Relaxed structures from a DFT study of these cases:
- MoO2Cl2 adsorbed on a full inhibitor layer of acetic acid (bound by AcOH → C2H3O* + O* + ½ H2; 3.9 per nm²), less one molecule per cell, on bare Mo(110)
- the reaction [O]* + MoO2Cl2 → Cl* + [O]MoO2Cl* at a full inhibitor layer of acetic acid (bound by AcOH → C2H3O* + O* + ½ H2; 3.9 per nm²) on bare Mo(110)
- the reaction MoO2Cl2 → MoO2Cl* + Cl* at a full inhibitor layer of acetic acid (bound by AcOH → C2H3O* + O* + ½ H2; 3.9 per nm²) on bare Mo(110)
- the reaction MoO2Cl2 → MoO2Cl* + Cl* at a full inhibitor layer of acetic acid (bound by AcOH → C2H3O* + O* + ½ H2; 3.9 per nm²), less one molecule per cell, on bare Mo(110)
- MoO2Cl2 adsorbed on a full inhibitor layer of acetic acid (bound by AcOH → C2H3O* + O* + ½ H2; 3.9 per nm²) on bare Mo(110)
- the reaction MoO2Cl2 → MoOCl2* + O* at a full inhibitor layer of acetic acid (bound by AcOH → C2H3O* + O* + ½ H2; 3.9 per nm²) on bare Mo(110)

They can include metastable forms and reference structures, such as a clean host or a free molecule. Learned potentials proposed many of the starting structures, and made any amorphous part.

A slab (C10Cl2H15Mo89O12), relaxed in r2SCAN+rVV10 with the first 44 atoms held:
128
Lattice="12.9631 0 0 -6.1003 11.8623 0 0 0 25" pbc="T T F"
Mo 6.482 0 6
Mo 9.15 0.539 6
Mo 11.819 1.078 6
Mo 1.525 1.618 6
Mo 4.194 2.157 6
Mo 6.863 2.696 6
Mo 9.532 3.235 6
Mo -0.762 3.774 6
Mo 1.906 4.314 6
Mo 4.575 4.853 6
Mo 7.244 5.392 6
Mo -3.05 5.931 6
Mo -0.381 6.47 6
Mo 2.288 7.01 6
Mo 4.957 7.549 6
Mo 7.625 8.088 6
Mo -2.669 8.627 6
Mo 0 9.166 6
Mo 2.669 9.706 6
Mo 5.338 10.245 6
Mo -4.957 10.784 6
Mo -2.288 11.323 6
Mo 0 0 8.223
Mo 2.669 0.539 8.223
Mo 5.338 1.078 8.223
Mo 8.007 1.618 8.223
Mo 10.676 2.157 8.223
Mo 0.381 2.696 8.223
Mo 3.05 3.235 8.223
Mo 5.719 3.774 8.223
Mo 8.388 4.314 8.223
Mo -1.906 4.853 8.223
Mo 0.763 5.392 8.223
Mo 3.431 5.931 8.223
Mo 6.1 6.47 8.223
Mo 8.769 7.01 8.223
Mo -1.525 7.549 8.223
Mo 1.144 8.088 8.223
Mo 3.813 8.627 8.223
Mo 6.482 9.166 8.223
Mo -3.813 9.706 8.223
Mo -1.144 10.245 8.223
Mo 1.525 10.784 8.223
Mo 4.194 11.323 8.223
Mo 1.539 1.631 10.441
Mo 1.89 4.335 10.425
Mo 4.6 4.847 10.427
Mo 2.331 7.017 10.443
Mo 0.024 9.137 10.388
Mo 0.388 11.832 10.413
Mo 9.147 0.566 10.481
Mo 11.829 1.084 10.475
Mo 4.184 2.166 10.457
Mo 6.85 2.706 10.453
Mo 9.514 3.252 10.508
Mo -0.768 3.764 10.462
Mo 7.261 5.415 10.458
Mo 9.902 5.934 10.455
Mo -0.386 6.494 10.479
Mo 4.988 7.545 10.494
Mo 7.63 8.104 10.451
Mo -2.654 8.638 10.494
Mo 2.669 9.705 10.465
Mo 5.326 10.265 10.451
Mo -4.917 10.794 10.472
Mo -2.278 11.33 10.495
Mo 0.764 5.429 12.54
Mo 0.032 0.149 12.566
Mo 5.395 1.08 12.644
Mo 3.076 3.262 12.584
Mo 5.738 3.803 12.62
Mo 3.42 5.889 12.627
Mo 3.868 8.664 12.649
Mo -1.115 10.262 12.624
Mo 1.49 10.746 12.572
Mo 7.962 1.571 12.678
Mo 10.686 2.194 12.701
Mo 0.288 2.806 12.702
Mo 8.425 4.228 12.662
Mo -1.848 4.934 12.669
Mo 6.008 6.486 12.678
Mo 8.787 7.089 12.716
Mo -1.542 7.579 12.655
Mo 6.592 9.275 12.657
Mo 2.669 0.634 12.76
Mo 1.137 8.137 12.769
Mo -3.878 9.796 12.771
Mo 4.22 11.281 12.762
O 5.047 9.799 13.844
O 2.581 11.855 13.808
O 9.091 2.725 13.883
O -0.278 4.367 13.881
O 1.882 6.415 13.859
O 4.436 7.111 13.973
C 4.639 2.398 14.118
O 9.434 5.464 14.109
O 7.203 7.603 14.092
O 11.469 0.631 14.158
C -0.488 1.566 14.242
C -2.559 6.468 14.225
O 3.285 2.108 14.305
C 8.041 8.711 14.322
C -2.016 11.076 14.316
O -3.386 11.146 14.37
H 5.994 3.977 14.841
Mo 2.859 7.985 15.069
C 5.25 3.223 15.218
Cl 0.454 8.376 15.239
C -0.029 1.807 15.644
H -0.323 11.417 15.622
H 0.844 2.46 15.663
C -2.268 6.719 15.676
C -1.41 11.36 15.661
H 4.493 3.788 15.767
C 8.071 9.001 15.79
H 5.845 2.601 15.894
H -2.039 7.767 15.865
O 3.24 9.385 15.886
H -1.402 6.128 15.988
H -4.18 9.785 16.028
H 4.277 0.425 16.071
H 0.226 0.854 16.121
H 7.07 9.325 16.098
H -0.833 2.278 16.218
H -3.13 6.419 16.277
H -1.685 10.548 16.344
H 8.306 8.097 16.355
Cl 3.212 6.23 16.61

A slab (C10Cl2H15Mo89O12), relaxed in r2SCAN+rVV10 with the first 44 atoms held:
128
Lattice="12.9631 0 0 -6.1003 11.8623 0 0 0 25" pbc="T T F"
Mo 6.482 0 6
Mo 9.15 0.539 6
Mo 11.819 1.078 6
Mo 1.525 1.618 6
Mo 4.194 2.157 6
Mo 6.863 2.696 6
Mo 9.532 3.235 6
Mo -0.762 3.774 6
Mo 1.906 4.314 6
Mo 4.575 4.853 6
Mo 7.244 5.392 6
Mo -3.05 5.931 6
Mo -0.381 6.47 6
Mo 2.288 7.01 6
Mo 4.957 7.549 6
Mo 7.625 8.088 6
Mo -2.669 8.627 6
Mo 0 9.166 6
Mo 2.669 9.706 6
Mo 5.338 10.245 6
Mo -4.957 10.784 6
Mo -2.288 11.323 6
Mo 0 0 8.223
Mo 2.669 0.539 8.223
Mo 5.338 1.078 8.223
Mo 8.007 1.618 8.223
Mo 10.676 2.157 8.223
Mo 0.381 2.696 8.223
Mo 3.05 3.235 8.223
Mo 5.719 3.774 8.223
Mo 8.388 4.314 8.223
Mo -1.906 4.853 8.223
Mo 0.763 5.392 8.223
Mo 3.431 5.931 8.223
Mo 6.1 6.47 8.223
Mo 8.769 7.01 8.223
Mo -1.525 7.549 8.223
Mo 1.144 8.088 8.223
Mo 3.813 8.627 8.223
Mo 6.482 9.166 8.223
Mo -3.813 9.706 8.223
Mo -1.144 10.245 8.223
Mo 1.525 10.784 8.223
Mo 4.194 11.323 8.223
Mo 1.9 4.34 10.439
Mo 4.616 4.845 10.43
Mo 9.907 5.918 10.423
Mo 2.316 7.019 10.431
Mo 0.008 9.165 10.383
Mo 5.335 10.252 10.407
Mo 0.369 11.822 10.433
Mo 9.148 0.543 10.499
Mo 11.837 1.066 10.469
Mo 1.531 1.619 10.462
Mo 4.175 2.153 10.457
Mo 6.863 2.703 10.462
Mo 9.526 3.255 10.508
Mo -0.744 3.756 10.457
Mo 7.268 5.415 10.477
Mo -0.38 6.471 10.467
Mo 4.964 7.536 10.495
Mo 7.597 8.092 10.49
Mo -2.657 8.632 10.489
Mo 2.663 9.706 10.456
Mo -4.92 10.78 10.451
Mo -2.302 11.334 10.492
Mo 12.925 0.048 12.568
Mo 3.09 3.277 12.588
Mo 5.743 3.769 12.57
Mo 0.809 5.453 12.573
Mo -1.543 7.592 12.605
Mo 1.102 8.071 12.63
Mo 3.841 8.78 12.597
Mo 6.523 9.182 12.625
Mo 1.465 10.756 12.59
Mo 2.648 0.582 12.728
Mo 5.382 1.106 12.653
Mo 7.928 1.561 12.701
Mo 10.644 2.236 12.662
Mo 0.249 2.773 12.711
Mo 8.412 4.282 12.71
Mo -1.809 4.882 12.668
Mo 3.463 5.87 12.672
Mo 6.042 6.438 12.74
Mo 8.884 6.976 12.733
Mo -3.953 9.741 12.688
Mo -1.176 10.243 12.735
Mo 4.173 11.293 12.68
O 8.707 0.023 13.806
O 1.955 6.621 13.847
O 9.079 2.74 13.873
O -0.219 4.37 13.905
O 11.448 0.52 14.13
C 4.573 2.395 14.146
C -0.565 1.519 14.221
O 9.534 5.425 14.218
C -2.429 6.395 14.196
O 6.603 7.859 14.22
C 7.963 8.243 14.22
O 3.215 2.045 14.259
O -3.606 11.07 14.338
C -2.243 11.059 14.341
O 4.635 6.061 14.449
Cl 0.575 9.571 14.614
O 3.697 8.695 14.67
H 5.96 3.702 15.196
C 5.09 3.06 15.394
H -1.172 7.503 15.549
C -0.118 1.742 15.632
C -1.832 6.632 15.551
C 8.357 8.603 15.625
H 0.696 2.465 15.675
Mo 3.933 7.242 15.665
H -3.562 8.9 15.69
C -1.732 11.432 15.708
H -0.677 11.695 15.712
H -1.233 5.76 15.834
H 4.308 3.667 15.86
H 7.733 9.418 16.004
H 3.774 0.4 16.099
H 0.221 0.796 16.067
H 5.428 2.303 16.111
H -0.956 2.118 16.228
H -2.615 6.78 16.297
H 8.187 7.733 16.27
H -1.875 10.578 16.38
O 5.091 7.604 16.825
Cl 2.166 6.489 16.892

A slab (C10Cl2H15Mo89O12), relaxed in r2SCAN+rVV10 with the first 44 atoms held:
128
Lattice="12.9631 0 0 -6.1003 11.8623 0 0 0 25" pbc="T T F"
Mo 6.482 0 6
Mo 9.15 0.539 6
Mo 11.819 1.078 6
Mo 1.525 1.618 6
Mo 4.194 2.157 6
Mo 6.863 2.696 6
Mo 9.532 3.235 6
Mo -0.762 3.774 6
Mo 1.906 4.314 6
Mo 4.575 4.853 6
Mo 7.244 5.392 6
Mo -3.05 5.931 6
Mo -0.381 6.47 6
Mo 2.288 7.01 6
Mo 4.957 7.549 6
Mo 7.625 8.088 6
Mo -2.669 8.627 6
Mo 0 9.166 6
Mo 2.669 9.706 6
Mo 5.338 10.245 6
Mo -4.957 10.784 6
Mo -2.288 11.323 6
Mo 0 0 8.223
Mo 2.669 0.539 8.223
Mo 5.338 1.078 8.223
Mo 8.007 1.618 8.223
Mo 10.676 2.157 8.223
Mo 0.381 2.696 8.223
Mo 3.05 3.235 8.223
Mo 5.719 3.774 8.223
Mo 8.388 4.314 8.223
Mo -1.906 4.853 8.223
Mo 0.763 5.392 8.223
Mo 3.431 5.931 8.223
Mo 6.1 6.47 8.223
Mo 8.769 7.01 8.223
Mo -1.525 7.549 8.223
Mo 1.144 8.088 8.223
Mo 3.813 8.627 8.223
Mo 6.482 9.166 8.223
Mo -3.813 9.706 8.223
Mo -1.144 10.245 8.223
Mo 1.525 10.784 8.223
Mo 4.194 11.323 8.223
Mo 1.543 1.621 10.444
Mo -0.732 3.752 10.409
Mo 1.9 4.345 10.432
Mo 4.599 4.84 10.426
Mo 2.325 7.027 10.445
Mo 0.012 9.134 10.41
Mo 2.66 9.728 10.429
Mo 5.352 10.275 10.407
Mo 0.37 11.823 10.429
Mo 9.152 0.553 10.503
Mo 11.844 1.076 10.465
Mo 4.176 2.154 10.46
Mo 6.858 2.697 10.471
Mo 9.527 3.25 10.504
Mo 7.256 5.413 10.485
Mo 9.871 5.932 10.451
Mo -0.393 6.473 10.466
Mo 4.973 7.533 10.465
Mo 7.608 8.109 10.49
Mo -2.647 8.634 10.503
Mo -4.906 10.79 10.465
Mo -2.279 11.339 10.496
Mo 3.85 8.821 12.527
Mo 0.015 0.071 12.573
Mo 3.08 3.279 12.574
Mo 5.732 3.781 12.599
Mo 0.784 5.426 12.562
Mo -1.585 7.509 12.63
Mo 6.5 9.228 12.618
Mo 1.541 10.726 12.635
Mo 5.365 1.041 12.672
Mo 7.946 1.552 12.71
Mo 10.617 2.287 12.659
Mo 0.265 2.755 12.689
Mo 8.366 4.276 12.739
Mo -1.833 4.893 12.674
Mo 3.451 5.89 12.683
Mo 5.985 6.474 12.653
Mo 1.156 8.054 12.689
Mo -3.876 9.749 12.724
Mo -1.049 10.212 12.712
Mo 4.266 11.367 12.687
Mo 2.656 0.619 12.776
Mo 8.854 6.976 12.758
O 8.762 0.025 13.816
O 9.084 2.734 13.906
O -0.212 4.323 13.885
O 1.904 6.511 13.885
O 7.075 7.717 14.017
O 2.402 9.128 14
C 4.569 2.421 14.101
O 11.524 0.471 14.189
C -0.553 1.513 14.233
O 3.21 2.149 14.308
C 8.139 8.606 14.259
O -3.244 11.09 14.322
C -1.877 11.358 14.257
O 8.854 5.585 14.365
C -2.743 5.701 14.364
O 4.546 6.399 14.41
Cl -0.566 8.575 14.592
H 5.95 3.982 14.837
Mo 3.611 7.881 15.07
C 5.192 3.242 15.202
H 5.809 0.07 15.611
C -0.098 1.812 15.628
H 0.732 2.518 15.635
C -1.349 11.667 15.628
H 4.432 3.817 15.738
C -2.179 5.96 15.726
H -1.091 5.979 15.71
C 8.308 8.796 15.733
O 4.734 8.878 15.809
H 5.757 2.611 15.894
H -3.757 9.367 15.956
H 4.172 0.607 16.094
H 0.211 0.884 16.121
H 7.439 9.326 16.137
H -0.929 2.245 16.194
H -2.551 6.89 16.163
H 8.35 7.819 16.225
H -1.464 10.772 16.252
H -2.507 5.136 16.37
Cl 2.002 7.581 16.715

A slab (C10H15Mo88O10), relaxed in r2SCAN+rVV10 with the first 44 atoms held:
123
Lattice="12.9631 0 0 -6.1003 11.8623 0 0 0 25" pbc="T T F"
Mo 6.482 0 6
Mo 9.15 0.539 6
Mo 11.819 1.078 6
Mo 1.525 1.618 6
Mo 4.194 2.157 6
Mo 6.863 2.696 6
Mo 9.532 3.235 6
Mo -0.762 3.774 6
Mo 1.906 4.314 6
Mo 4.575 4.853 6
Mo 7.244 5.392 6
Mo -3.05 5.931 6
Mo -0.381 6.47 6
Mo 2.288 7.01 6
Mo 4.957 7.549 6
Mo 7.625 8.088 6
Mo -2.669 8.627 6
Mo 0 9.166 6
Mo 2.669 9.706 6
Mo 5.338 10.245 6
Mo -4.957 10.784 6
Mo -2.288 11.323 6
Mo 0 0 8.223
Mo 2.669 0.539 8.223
Mo 5.338 1.078 8.223
Mo 8.007 1.618 8.223
Mo 10.676 2.157 8.223
Mo 0.381 2.696 8.223
Mo 3.05 3.235 8.223
Mo 5.719 3.774 8.223
Mo 8.388 4.314 8.223
Mo -1.906 4.853 8.223
Mo 0.763 5.392 8.223
Mo 3.431 5.931 8.223
Mo 6.1 6.47 8.223
Mo 8.769 7.01 8.223
Mo -1.525 7.549 8.223
Mo 1.144 8.088 8.223
Mo 3.813 8.627 8.223
Mo 6.482 9.166 8.223
Mo -3.813 9.706 8.223
Mo -1.144 10.245 8.223
Mo 1.525 10.784 8.223
Mo 4.194 11.323 8.223
Mo 1.889 4.329 10.436
Mo 4.596 4.847 10.442
Mo 0.027 9.154 10.363
Mo 5.343 10.265 10.431
Mo 0.394 11.825 10.422
Mo 9.165 0.555 10.501
Mo 11.84 1.07 10.472
Mo 1.533 1.626 10.462
Mo 4.175 2.162 10.465
Mo 6.853 2.704 10.464
Mo 9.516 3.248 10.513
Mo -0.761 3.753 10.463
Mo 7.257 5.409 10.46
Mo 9.886 5.924 10.45
Mo -0.391 6.471 10.467
Mo 2.317 7.022 10.451
Mo 4.974 7.547 10.486
Mo 7.614 8.109 10.477
Mo -2.646 8.632 10.489
Mo 2.687 9.706 10.456
Mo -4.909 10.792 10.457
Mo -2.283 11.341 10.48
Mo -0.027 0.071 12.581
Mo 3.075 3.273 12.603
Mo 5.73 3.805 12.606
Mo 0.769 5.434 12.57
Mo -1.489 7.619 12.593
Mo 1.146 8.088 12.632
Mo 3.955 8.706 12.624
Mo 6.594 9.218 12.619
Mo -1.102 10.258 12.642
Mo 1.468 10.703 12.571
Mo 5.384 1.074 12.657
Mo 7.936 1.56 12.699
Mo 10.642 2.229 12.69
Mo 0.24 2.787 12.705
Mo 8.399 4.257 12.707
Mo -1.854 4.925 12.677
Mo 3.392 5.906 12.678
Mo 6.059 6.43 12.686
Mo 8.861 7.038 12.749
Mo -3.873 9.78 12.718
Mo 4.173 11.261 12.705
Mo 2.652 0.609 12.754
O 1.853 6.626 13.82
O 4.504 7.149 13.807
O 2.57 11.84 13.809
O 9.077 2.733 13.894
O -0.26 4.368 13.904
O 11.43 0.555 14.137
C 4.588 2.385 14.129
O 7.046 7.717 14.104
C -0.547 1.52 14.23
O 9.485 5.479 14.22
C -2.446 6.422 14.18
O 3.23 2.075 14.301
C 8.159 8.56 14.261
C -1.996 11.094 14.323
O -3.371 11.099 14.353
H 5.974 3.83 15.014
C 5.17 3.125 15.309
C -1.862 6.706 15.531
H -1.186 7.566 15.489
C -0.099 1.749 15.639
H -0.351 11.553 15.646
H 0.746 2.436 15.671
C 8.397 8.792 15.723
C -1.431 11.412 15.678
H 4.397 3.697 15.828
H -1.28 5.838 15.858
H -3.582 9.214 15.906
H 5.649 2.428 16.005
H 4.183 0.435 16.099
H 0.2 0.799 16.095
H 7.648 9.491 16.111
H -0.922 2.173 16.224
H -2.646 6.905 16.264
H 8.285 7.849 16.265
H -1.649 10.572 16.35
